Relaxed point defects in AlIr7 (Fm-3m)

Each is one defect in a periodic cell, named by the atoms that it adds and removes. Nearby atoms may have rearranged, and its site needn't be the most stable one. Unless it was free, the lattice is the bulk crystal's, which may come from another functional.

One interstitial H atom (AlHIr7), relaxed in r2SCAN with the lattice free:
9
Lattice="3.8621 0 -3.8621 -3.8621 -3.8621 0 0 3.8621 -3.8621" pbc="T T T"
Ir 1.903 1.901 -7.669
Al 3.834 3.832 -7.694
Ir 1.903 -0.005 -5.763
Ir -0.002 1.901 -5.763
Ir 3.809 1.901 -5.763
Ir 1.903 3.806 -5.763
Ir 1.903 1.901 -3.858
Ir -0.028 -0.03 -3.832
H -1.959 -1.961 -1.901
